Relaxed structures: P63mc ZnO(0001)A on P63/mmc MoS2(0001)

4 cells of ZnO(0001)A on 4 of MoS2(0001), with [1-210] along [11-20]; the film is strained by −1.8% and −1.8% in the plane and +1.7% along its normal. The learned potential PET-MAD placed the film on the substrate, for up to three pairs of terminations. DFT then relaxed up to 6 Å on each side of the interface, with the rest of the substrate held and the rest of the film rigid, and the same atoms of each slab alone.

The interface (16 Mo, 36 O, 32 S and 36 Zn atoms), relaxed in r2SCAN+rVV10:
120
Lattice="6.3495 0 0 -3.1748 5.4989 0 0 0 60.48" pbc="T T F"
S 1.586 0.918 6.906
S 4.761 0.918 6.906
S -0.001 3.667 6.906
S 3.174 3.667 6.906
Mo -0.002 1.833 8.462
Mo 3.173 1.833 8.462
Mo -1.59 4.583 8.462
Mo 1.585 4.583 8.462
S 1.585 0.918 10.018
S 4.76 0.918 10.018
S -0.002 3.668 10.018
S 3.173 3.668 10.018
S 0 1.833 13.067
S 3.175 1.833 13.067
S -1.587 4.582 13.067
S 1.587 4.582 13.067
Mo 1.587 0.916 14.623
Mo 4.762 0.916 14.623
Mo 0 3.666 14.623
Mo 3.175 3.666 14.623
S 0 1.833 16.179
S 3.175 1.833 16.179
S -1.587 4.582 16.179
S 1.587 4.582 16.179
S 1.587 0.916 19.269
S 4.762 0.916 19.269
S 0 3.666 19.269
S 3.175 3.666 19.269
Mo 0 1.833 20.824
Mo 3.175 1.833 20.824
Mo -1.587 4.582 20.824
Mo 1.587 4.582 20.824
S 1.587 0.916 22.38
S 4.762 0.916 22.38
S 0 3.666 22.38
S 3.175 3.666 22.38
S 1.592 4.58 25.443
S 0.006 1.831 25.454
S 3.179 1.831 25.454
S -1.582 4.581 25.454
Mo 1.592 0.914 27.008
Mo 4.767 0.9 27.006
Mo 0.017 3.671 27.006
Mo 3.167 3.671 27.006
S 0.002 1.832 28.547
S 3.182 1.833 28.547
S -1.582 4.577 28.547
S 1.592 4.58 28.593
Zn 0.031 1.804 31.122
Zn 3.137 1.812 31.123
Zn -1.582 4.618 31.123
O 4.761 2.745 31.521
O 1.582 2.78 31.475
O 0.034 5.48 31.474
O 3.147 5.473 31.474
Zn 1.584 2.787 33.415
Zn 0.037 5.473 33.415
Zn 3.136 5.47 33.415
Zn 4.76 2.744 33.552
O 0.013 1.818 34.128
O 3.158 1.82 34.128
O -1.588 4.594 34.128
O 1.586 4.577 34.167
Zn -0.002 1.827 36.099
Zn 3.173 1.827 36.099
Zn -1.589 4.577 36.099
Zn 1.586 4.577 36.099
O 1.586 2.744 36.781
O 4.761 2.744 36.781
O -0.002 5.493 36.781
O 3.173 5.493 36.781
Zn 1.586 2.744 38.745
Zn 4.76 2.744 38.745
Zn -0.002 5.493 38.745
Zn 3.173 5.493 38.745
O -0.002 1.827 39.427
O 3.173 1.827 39.427
O -1.589 4.576 39.427
O 1.586 4.576 39.427
Zn -0.002 1.827 41.392
Zn 3.173 1.827 41.392
Zn -1.589 4.577 41.392
Zn 1.586 4.577 41.392
O 1.586 2.744 42.074
O 4.761 2.744 42.074
O -0.002 5.493 42.074
O 3.173 5.493 42.074
Zn 1.586 2.744 44.038
Zn 4.76 2.744 44.038
Zn -0.002 5.493 44.038
Zn 3.173 5.493 44.038
O -0.002 1.827 44.72
O 3.173 1.827 44.72
O -1.589 4.576 44.72
O 1.586 4.576 44.72
Zn -0.002 1.827 46.684
Zn 3.173 1.827 46.684
Zn -1.589 4.577 46.684
Zn 1.586 4.577 46.684
O 1.586 2.744 47.366
O 4.761 2.744 47.366
O -0.002 5.493 47.366
O 3.173 5.493 47.366
Zn 4.761 2.742 49.294
Zn 1.585 2.792 49.342
Zn 0.04 5.467 49.343
Zn 3.132 5.467 49.343
O 0 1.825 49.938
O 3.169 1.825 49.937
O -1.589 4.578 49.939
O 1.585 4.576 50.187
Zn -0.109 1.886 51.874
Zn 3.274 1.89 51.873
Zn -1.59 4.456 51.877
Zn 1.586 4.577 52.276
O 4.758 2.742 52.618
O 0.087 0.047 52.694
O 3.082 0.046 52.692
O 1.581 2.641 52.694
Zn 1.586 0.912 53.557

The strained slab of P63mc ZnO(0001)A alone (36 O and 36 Zn atoms), relaxed in r2SCAN+rVV10:
72
Lattice="6.3495 0 0 -3.1748 5.4989 0 0 0 35.84" pbc="T T F"
Zn -0.064 1.639 6.74
Zn 3.041 1.974 6.741
Zn -1.397 4.616 6.74
O 3.282 0.135 7.024
O 4.759 2.743 7.019
O 1.407 2.768 7.024
O 3.238 5.326 7.023
Zn 3.24 0.016 8.968
Zn 1.528 2.785 8.969
Zn 3.16 5.417 8.967
Zn 4.76 2.74 9.091
O -0.016 1.776 9.678
O 3.138 1.858 9.678
O -1.543 4.585 9.678
O 1.584 4.573 9.719
Zn -0.005 1.82 11.651
Zn 3.17 1.82 11.651
Zn -1.592 4.569 11.651
Zn 1.583 4.569 11.651
O 1.583 2.736 12.333
O 4.758 2.736 12.333
O -0.005 5.486 12.333
O 3.17 5.486 12.333
Zn 1.583 2.736 14.297
Zn 4.757 2.736 14.297
Zn -0.005 5.485 14.297
Zn 3.17 5.485 14.297
O -0.005 1.819 14.979
O 3.17 1.819 14.979
O -1.592 4.569 14.979
O 1.583 4.569 14.979
Zn -0.005 1.82 16.944
Zn 3.17 1.82 16.944
Zn -1.592 4.569 16.944
Zn 1.583 4.569 16.944
O 1.583 2.736 17.626
O 4.758 2.736 17.626
O -0.005 5.486 17.626
O 3.17 5.486 17.626
Zn 1.583 2.736 19.59
Zn 4.757 2.736 19.59
Zn -0.005 5.485 19.59
Zn 3.17 5.485 19.59
O -0.005 1.819 20.272
O 3.17 1.819 20.272
O -1.592 4.569 20.272
O 1.583 4.569 20.272
Zn -0.005 1.82 22.236
Zn 3.17 1.82 22.236
Zn -1.592 4.569 22.236
Zn 1.583 4.569 22.236
O 1.583 2.736 22.918
O 4.758 2.736 22.918
O -0.005 5.486 22.918
O 3.17 5.486 22.918
Zn 4.758 2.735 24.846
Zn 1.582 2.784 24.894
Zn 0.037 5.46 24.895
Zn 3.129 5.459 24.895
O -0.003 1.817 25.49
O 3.166 1.818 25.489
O -1.592 4.571 25.491
O 1.582 4.569 25.739
Zn -0.112 1.878 27.426
Zn 3.271 1.882 27.425
Zn -1.593 4.448 27.429
Zn 1.583 4.569 27.828
O 0.084 0.039 28.246
O 3.079 0.039 28.244
O 1.578 2.634 28.247
O 4.755 2.735 28.17
Zn 1.583 0.904 29.11

The interface (16 Mo, 36 O, 32 S and 36 Zn atoms), relaxed in r2SCAN+rVV10:
120
Lattice="6.3495 0 0 -3.1748 5.4989 0 0 0 60.48" pbc="T T F"
S 1.586 0.918 7.286
S 4.761 0.918 7.286
S -0.001 3.667 7.286
S 3.174 3.667 7.286
Mo -0.002 1.833 8.842
Mo 3.173 1.833 8.842
Mo -1.59 4.583 8.842
Mo 1.585 4.583 8.842
S 1.585 0.918 10.398
S 4.76 0.918 10.398
S -0.002 3.668 10.398
S 3.173 3.668 10.398
S 0 1.833 13.447
S 3.175 1.833 13.447
S -1.587 4.582 13.447
S 1.587 4.582 13.447
Mo 1.587 0.916 15.003
Mo 4.762 0.916 15.003
Mo 0 3.666 15.003
Mo 3.175 3.666 15.003
S 0 1.833 16.559
S 3.175 1.833 16.559
S -1.587 4.582 16.559
S 1.587 4.582 16.559
S 1.587 0.916 19.649
S 4.762 0.916 19.649
S 0 3.666 19.649
S 3.175 3.666 19.649
Mo 0 1.833 21.204
Mo 3.175 1.833 21.204
Mo -1.587 4.582 21.204
Mo 1.587 4.582 21.204
S 1.587 0.916 22.76
S 4.762 0.916 22.76
S 0 3.666 22.76
S 3.175 3.666 22.76
S 3.123 5.482 25.747
S 1.466 2.773 25.94
S 4.701 2.782 25.9
S -0.099 5.465 25.9
Mo -0.159 1.663 27.428
Mo 3.134 1.809 27.416
Mo 1.615 4.735 27.429
Mo -1.772 4.642 27.464
S 1.46 2.775 28.703
S 3.069 0.012 29.041
S 4.659 2.764 29.039
S 6.246 0.014 29.199
O 1.536 2.725 30.267
Zn 1.665 0.84 31.459
Zn 4.869 0.785 31.524
Zn 3.218 3.531 31.469
Zn 0.109 3.535 31.61
O 3.285 1.697 32.145
O -1.516 4.471 32.051
O 0.067 1.69 32.225
O 1.684 4.494 32.23
Zn 3.244 1.719 34.134
Zn -1.529 4.476 34.09
Zn 0.065 1.714 34.194
Zn 1.66 4.477 34.198
O 1.665 0.791 34.798
O 4.819 0.812 34.826
O 0.048 3.565 34.797
O 3.259 3.55 34.798
Zn 1.654 0.805 36.782
Zn 4.829 0.805 36.782
Zn 0.067 3.554 36.782
Zn 3.241 3.554 36.782
O 0.067 1.721 37.464
O 3.242 1.721 37.464
O -1.521 4.471 37.464
O 1.654 4.471 37.464
Zn 0.066 1.721 39.429
Zn 3.241 1.721 39.429
Zn -1.521 4.471 39.429
Zn 1.654 4.471 39.429
O 1.654 0.805 40.111
O 4.829 0.805 40.111
O 0.067 3.554 40.111
O 3.241 3.554 40.111
Zn 1.654 0.805 42.075
Zn 4.829 0.805 42.075
Zn 0.067 3.554 42.075
Zn 3.241 3.554 42.075
O 0.067 1.721 42.757
O 3.242 1.721 42.757
O -1.521 4.471 42.757
O 1.654 4.471 42.757
Zn 0.066 1.721 44.721
Zn 3.241 1.721 44.721
Zn -1.521 4.471 44.721
Zn 1.654 4.471 44.721
O 1.654 0.805 45.403
O 4.829 0.805 45.403
O 0.067 3.554 45.403
O 3.241 3.554 45.403
Zn 1.654 0.805 47.368
Zn 4.829 0.805 47.368
Zn 0.067 3.554 47.368
Zn 3.241 3.554 47.368
O 0.067 1.721 48.049
O 3.242 1.721 48.049
O -1.521 4.471 48.049
O 1.654 4.471 48.049
Zn 0.051 1.713 50.012
Zn 3.256 1.712 50.011
Zn -1.52 4.468 50.006
Zn 1.653 4.486 50.013
O 1.653 0.792 50.698
O 4.827 0.804 50.659
O 0.056 3.559 50.706
O 3.251 3.559 50.702
Zn 1.652 1.051 52.637
Zn 0.276 3.428 52.648
Zn 3.023 3.426 52.64
Zn 4.826 0.802 52.7
O 0.037 1.703 53.258
O 3.265 1.703 53.263
O 1.651 4.5 53.259

The strained slab of P63mc ZnO(0001)A alone (36 O and 36 Zn atoms), relaxed in r2SCAN+rVV10:
72
Lattice="6.3495 0 0 -3.1748 5.4989 0 0 0 36" pbc="T T F"
O 1.594 2.64 6.499
Zn 1.594 0.977 7.558
Zn 0.154 3.471 7.558
Zn 3.034 3.471 7.558
O -1.581 4.473 8.008
Zn 4.768 0.807 8.234
O 0.004 1.722 8.518
O 3.183 1.722 8.519
O 1.594 4.475 8.518
Zn -1.581 4.47 10.102
Zn 0.035 1.737 10.46
Zn 3.152 1.737 10.46
Zn 1.593 4.437 10.46
O 1.593 0.731 11.034
O -0.057 3.59 11.034
O 3.243 3.59 11.034
O 4.768 0.804 11.07
Zn 1.592 0.801 13.006
Zn 4.767 0.801 13.006
Zn 0.005 3.55 13.006
Zn 3.179 3.55 13.006
O 0.005 1.717 13.688
O 3.18 1.717 13.688
O -1.583 4.467 13.688
O 1.592 4.467 13.688
Zn 0.004 1.717 15.652
Zn 3.179 1.717 15.652
Zn -1.583 4.467 15.652
Zn 1.592 4.467 15.652
O 1.592 0.801 16.334
O 4.767 0.801 16.334
O 0.005 3.55 16.334
O 3.179 3.55 16.334
Zn 1.592 0.801 18.299
Zn 4.767 0.801 18.299
Zn 0.005 3.55 18.299
Zn 3.179 3.55 18.299
O 0.005 1.717 18.98
O 3.18 1.717 18.98
O -1.583 4.467 18.98
O 1.592 4.467 18.98
Zn 0.004 1.717 20.945
Zn 3.179 1.717 20.945
Zn -1.583 4.467 20.945
Zn 1.592 4.467 20.945
O 1.592 0.801 21.627
O 4.767 0.801 21.627
O 0.005 3.55 21.627
O 3.179 3.55 21.627
Zn 1.592 0.801 23.591
Zn 4.767 0.801 23.591
Zn 0.005 3.55 23.591
Zn 3.179 3.55 23.591
O 0.005 1.717 24.273
O 3.18 1.717 24.273
O -1.583 4.467 24.273
O 1.592 4.467 24.273
Zn -0.011 1.709 26.236
Zn 3.194 1.708 26.235
Zn -1.582 4.464 26.229
Zn 1.591 4.482 26.237
O 1.591 0.788 26.921
O 4.765 0.8 26.882
O -0.006 3.555 26.93
O 3.189 3.555 26.926
Zn 4.764 0.798 28.924
Zn 1.59 1.047 28.86
Zn 0.214 3.424 28.872
Zn 2.961 3.422 28.864
O -0.025 1.699 29.481
O 3.203 1.699 29.487
O 1.589 4.496 29.482
